Relaxed structures from a DFT study of interstitial F next to interstitial H in In2O3 (Ia-3)

They can include metastable forms, forms that only their symmetry keeps from distorting, and reference structures, such as a clean host or a free molecule. Many lattices were held, and may come from another functional. Learned potentials proposed many of the starting structures, and made any amorphous part.

A supercell with the defect (1 F, 1 H, 32 In and 48 O atoms), relaxed in r2SCAN:
82
Lattice="0 10.157 0 0 0 -10.157 -10.157 0 0" pbc="T T T"
In -7.6 2.906 -10.154
In -4.985 5.025 -10.142
In -7.473 7.835 -10.053
In -10.147 0.132 -10.025
O -6.514 1.336 -9.177
O -3.622 3.721 -9.155
O -1.415 8.851 -9.18
O -8.699 6.39 -9.138
O -1.019 1.474 -8.786
O -9.192 3.643 -8.83
O -4.066 6.507 -8.79
O -5.993 8.742 -8.772
O -8.77 9.154 -8.844
O -3.75 0.965 -8.735
O -6.394 4.095 -8.715
O -1.324 6.056 -8.742
In -10.155 7.615 -7.977
In -5.079 2.529 -7.94
In -2.223 0 -7.6
In -7.951 5.05 -7.611
In -2.872 5.094 -7.604
In -7.265 10.146 -7.619
In -10.155 2.539 -7.27
In -5.057 7.597 -7.247
O -8.827 0.929 -6.53
O -1.353 4.092 -6.521
O -6.41 6.03 -6.499
O -9.199 6.497 -6.456
O -3.745 9.187 -6.48
O -6.056 1.416 -6.406
O -4.115 3.656 -6.409
O -0.969 8.726 -6.433
O -8.731 3.696 -6.077
O -1.427 1.336 -6.042
O -3.657 6.411 -6.013
O -6.513 8.8 -6.048
In -7.621 2.195 -5.073
In -2.555 2.871 -5.075
In -0.019 5.043 -5.14
In -5.094 5.068 -5.052
In -7.624 7.241 -5.099
In -2.548 7.966 -5.069
In -5.101 10.143 -5.069
In -0.003 10.135 -5.09
O -3.687 1.342 -4.116
O -6.522 3.741 -4.096
O -1.435 6.396 -4.145
O -8.736 8.777 -4.114
O -0.979 3.639 -3.753
O -8.802 5.913 -3.823
O -9.201 1.418 -3.747
O -6.059 6.509 -3.704
O -4.142 8.728 -3.721
O -1.385 9.204 -3.686
O -6.431 0.957 -3.646
O -3.742 4.105 -3.646
In -10.124 7.483 -2.965
In -5.109 2.558 -2.887
In -7.972 0.011 -2.553
In -2.93 0.016 -2.549
In -2.184 5.067 -2.544
In -7.297 5.169 -2.48
In -10.15 2.568 -2.198
In -5.061 7.6 -2.17
H -0.321 9.751 -2.129
O -9.802 9.209 -1.674
F -8.487 7.087 -1.628
O -1.386 1.024 -1.441
O -8.81 4.123 -1.428
O -3.676 6.044 -1.424
O -0.976 6.509 -1.357
O -6.535 9.165 -1.371
O -4.154 1.429 -1.343
O -6.047 3.663 -1.335
O -8.726 1.375 -0.95
O -1.415 3.749 -0.96
O -3.683 8.832 -0.958
O -6.281 6.386 -0.857
In -5.107 0.013 -0.003
In -2.564 2.207 -0.022
In -10.133 5.109 -0.02
In -2.518 7.292 -0.01

A supercell with the defect (1 F, 1 H, 32 In and 48 O atoms), relaxed in HSE06:
82
Lattice="0 10.157 0 0 0 -10.157 -10.157 0 0" pbc="T T T"
In -7.598 2.902 -10.153
In -4.985 5.027 -10.139
In -10.15 0.126 -10.032
In -7.469 7.832 -10.049
O -6.511 1.334 -9.17
O -3.62 3.725 -9.155
O -1.415 8.849 -9.174
O -8.694 6.387 -9.132
O -8.773 9.15 -8.851
O -1.017 1.471 -8.794
O -9.181 3.644 -8.83
O -4.058 6.507 -8.788
O -5.995 8.743 -8.77
O -3.747 0.973 -8.734
O -6.39 4.086 -8.711
O -1.32 6.061 -8.744
In -10.152 7.611 -7.975
In -5.076 2.529 -7.936
In -7.946 5.048 -7.609
In -2.868 5.094 -7.604
In -7.267 10.146 -7.62
In -2.224 10.155 -7.601
In -10.154 2.539 -7.276
In -5.054 7.598 -7.245
O -8.829 0.932 -6.532
O -1.349 4.089 -6.52
O -6.407 6.035 -6.493
O -9.192 6.493 -6.455
O -3.744 9.183 -6.476
O -6.062 1.413 -6.406
O -4.105 3.656 -6.409
O -0.973 8.725 -6.435
O -1.429 1.336 -6.053
O -8.731 3.695 -6.082
O -6.514 8.8 -6.052
O -3.656 6.411 -6.017
In -7.621 2.196 -5.074
In -2.555 2.868 -5.075
In -0.017 5.04 -5.137
In -5.092 5.067 -5.051
In -7.626 7.241 -5.097
In -2.548 7.965 -5.067
In -5.104 10.143 -5.068
In -0.005 10.135 -5.094
O -3.694 1.344 -4.111
O -6.519 3.739 -4.094
O -1.432 6.398 -4.137
O -8.74 8.776 -4.111
O -9.197 1.417 -3.75
O -0.987 3.638 -3.754
O -8.805 5.916 -3.821
O -6.066 6.505 -3.7
O -4.142 8.73 -3.72
O -1.391 9.207 -3.696
O -6.432 0.964 -3.647
O -3.743 4.101 -3.646
In -10.124 7.482 -2.961
In -5.11 2.56 -2.885
In -7.972 0.013 -2.556
In -2.933 0.017 -2.552
In -2.186 5.067 -2.543
In -7.3 5.166 -2.48
In -10.151 2.567 -2.2
In -5.061 7.599 -2.169
H -0.326 9.755 -2.141
O -9.81 9.217 -1.686
F -8.497 7.09 -1.614
O -1.39 1.028 -1.447
O -8.811 4.117 -1.427
O -3.674 6.049 -1.421
O -0.981 6.504 -1.355
O -6.541 9.165 -1.366
O -4.152 1.43 -1.341
O -6.054 3.666 -1.332
O -8.728 1.374 -0.955
O -1.412 3.748 -0.968
O -3.688 8.833 -0.963
O -6.279 6.387 -0.857
In -5.107 0.015 -0.001
In -2.562 2.209 -0.023
In -10.13 5.108 -0.02
In -2.516 7.293 -0.01

A supercell with the defect (1 F, 1 H, 32 In and 48 O atoms), relaxed in PBEsol:
82
Lattice="0 10.157 0 0 0 -10.157 -10.157 0 0" pbc="T T T"
In -7.598 2.907 -10.153
In -4.982 5.024 -10.14
In -10.142 0.128 -10.025
In -7.471 7.837 -10.049
O -6.51 1.337 -9.174
O -3.62 3.72 -9.152
O -1.411 8.849 -9.177
O -8.701 6.391 -9.135
O -1.02 1.473 -8.79
O -9.188 3.646 -8.828
O -4.061 6.507 -8.791
O -5.989 8.746 -8.772
O -8.768 9.151 -8.84
O -3.746 0.968 -8.739
O -6.392 4.092 -8.714
O -1.324 6.057 -8.745
In -10.155 7.613 -7.977
In -5.076 2.528 -7.94
In -7.951 5.049 -7.609
In -2.871 5.095 -7.602
In -7.263 10.146 -7.618
In -2.221 10.155 -7.601
In -10.153 2.537 -7.271
In -5.055 7.597 -7.245
O -8.826 0.931 -6.528
O -1.354 4.087 -6.52
O -6.409 6.031 -6.497
O -9.198 6.493 -6.453
O -3.744 9.186 -6.477
O -6.058 1.414 -6.407
O -4.112 3.659 -6.41
O -0.972 8.726 -6.433
O -8.732 3.697 -6.077
O -6.511 8.798 -6.051
O -1.425 1.336 -6.047
O -3.659 6.411 -6.013
In -7.621 2.193 -5.072
In -2.556 2.87 -5.076
In -0.021 5.042 -5.138
In -5.095 5.067 -5.051
In -7.626 7.239 -5.099
In -2.548 7.968 -5.068
In -5.104 10.142 -5.068
In -0.002 10.134 -5.091
O -3.693 1.344 -4.114
O -6.524 3.742 -4.091
O -1.437 6.397 -4.145
O -8.737 8.777 -4.116
O -0.983 3.64 -3.752
O -8.803 5.915 -3.819
O -9.2 1.417 -3.747
O -6.062 6.508 -3.704
O -4.141 8.729 -3.722
O -1.384 9.206 -3.687
O -6.433 0.959 -3.646
O -3.743 4.103 -3.648
In -10.125 7.485 -2.966
In -5.111 2.56 -2.888
In -7.975 0.008 -2.552
In -2.933 0.017 -2.552
In -2.184 5.065 -2.544
In -7.296 5.168 -2.478
In -10.149 2.566 -2.198
In -5.061 7.6 -2.168
H -0.344 9.769 -2.14
O -9.809 9.216 -1.683
F -8.491 7.087 -1.623
O -1.382 1.019 -1.446
O -8.809 4.118 -1.425
O -3.678 6.045 -1.423
O -0.979 6.503 -1.358
O -6.533 9.161 -1.37
O -4.152 1.429 -1.344
O -6.049 3.668 -1.334
O -1.412 3.745 -0.963
O -3.682 8.832 -0.961
O -8.723 1.372 -0.95
O -6.282 6.386 -0.857
In -5.107 0.015 -0.005
In -2.562 2.204 -0.025
In -10.132 5.108 -0.021
In -2.516 7.291 -0.011

A supercell with the defect (1 F, 1 H, 32 In and 48 O atoms), relaxed in RPBE:
82
Lattice="0 10.157 0 0 0 -10.157 -10.157 0 0" pbc="T T T"
In -7.593 2.912 -10.155
In -4.97 5.021 -10.142
In -10.135 0.144 -10.012
In -7.469 7.843 -10.047
O -6.524 1.335 -9.175
O -1.418 8.862 -9.183
O -3.604 3.725 -9.148
O -8.692 6.388 -9.142
O -1.026 1.492 -8.79
O -9.192 3.635 -8.837
O -4.062 6.522 -8.798
O -5.98 8.743 -8.774
O -8.768 9.154 -8.831
O -3.755 0.965 -8.728
O -6.381 4.1 -8.707
O -1.318 6.054 -8.737
In -10.154 7.617 -7.98
In -5.077 2.529 -7.939
In -7.951 5.047 -7.613
In -2.872 5.1 -7.602
In -7.261 10.146 -7.615
In -2.225 10.155 -7.6
In -10.151 2.536 -7.269
In -5.057 7.594 -7.244
O -8.835 0.923 -6.541
O -1.351 4.086 -6.536
O -6.404 6.025 -6.509
O -9.203 6.503 -6.452
O -3.755 9.19 -6.487
O -6.057 1.425 -6.397
O -4.118 3.649 -6.403
O -0.972 8.712 -6.428
O -8.721 3.699 -6.076
O -1.437 1.328 -6.04
O -3.651 6.404 -6.009
O -6.526 8.801 -6.045
In -7.624 2.19 -5.069
In -2.558 2.869 -5.077
In -0.026 5.039 -5.147
In -7.627 7.234 -5.099
In -2.555 7.968 -5.069
In -5.108 10.14 -5.066
In -0.005 10.131 -5.091
In -5.095 5.066 -5.05
O -1.451 6.385 -4.156
O -3.683 1.335 -4.12
O -6.538 3.747 -4.093
O -8.728 8.782 -4.119
O -9.206 1.423 -3.753
O -0.979 3.626 -3.761
O -8.808 5.899 -3.819
O -6.056 6.52 -3.711
O -4.147 8.719 -3.725
O -1.383 9.199 -3.68
O -6.429 0.952 -3.632
O -3.748 4.105 -3.636
In -10.132 7.484 -2.98
In -5.111 2.556 -2.892
In -2.929 0.016 -2.55
In -7.979 0.002 -2.55
In -2.181 5.064 -2.547
In -7.286 5.165 -2.48
In -10.147 2.566 -2.199
In -5.062 7.603 -2.164
H -0.341 9.755 -2.109
O -9.818 9.201 -1.66
F -8.48 7.096 -1.637
O -1.378 1.023 -1.451
O -8.81 4.12 -1.439
O -3.679 6.046 -1.436
O -0.975 6.518 -1.358
O -6.524 9.166 -1.377
O -4.156 1.441 -1.34
O -6.038 3.658 -1.33
O -1.421 3.754 -0.959
O -3.669 8.842 -0.955
O -8.707 1.367 -0.949
O -6.284 6.379 -0.846
In -5.107 0.019 -0.006
In -2.565 2.206 -0.027
In -10.13 5.11 -0.024
In -2.512 7.297 -0.013
